Relaxed surfaces of NbMo (Cmmm)

Miller indices refer to the conventional cell with roughly a = 3.2 Å, b = 4.6 Å, c = 4.5 Å. A slab's termination, or an adsorbate's site, needn't be the most stable one. Unless it was free, the lattice is the bulk crystal's, which may come from another functional.

A (010) slab with N added as an adsorbate (Mo8NNb8), relaxed in RPBE with the first 8 atoms held:
17
Lattice="3.2463 4.5506 0 -3.2463 4.5506 0 0 0 21.7101" pbc="T T F"
Nb 0 0 6.13
Nb 0 4.551 6.13
Mo -1.623 2.275 6.292
Mo 1.623 2.275 6.292
Mo 0 2.275 8.439
Nb -1.623 4.551 8.435
Nb 1.623 4.551 8.435
Mo 0 6.826 8.439
Mo -1.623 2.275 10.748
Mo 1.623 2.275 10.731
Nb 0 0 10.801
Nb 0 4.551 10.801
Mo 0.049 2.275 12.977
Mo -0.049 6.826 12.977
Nb -1.623 4.489 13.137
Nb 1.623 4.612 13.137
N -1.623 2.275 14.03

A (010) slab with N added as an adsorbate (Mo8NNb8), relaxed in RPBE with the first 8 atoms held:
17
Lattice="3.2463 4.5506 0 -3.2463 4.5506 0 0 0 21.7101" pbc="T T F"
Nb 0 0 6.13
Nb 0 4.551 6.13
Mo -1.623 2.275 6.292
Mo 1.623 2.275 6.292
Mo 0 2.275 8.439
Nb -1.623 4.551 8.435
Nb 1.623 4.551 8.435
Mo 0 6.826 8.439
Nb 0 0.007 10.771
Nb 0 4.542 10.774
Mo -1.613 6.822 10.778
Mo 1.613 6.822 10.778
Mo 0 6.864 12.862
Mo 0 2.24 13.038
Nb -1.599 4.536 13.147
Nb 1.599 4.536 13.147
N 0 3.854 14.199
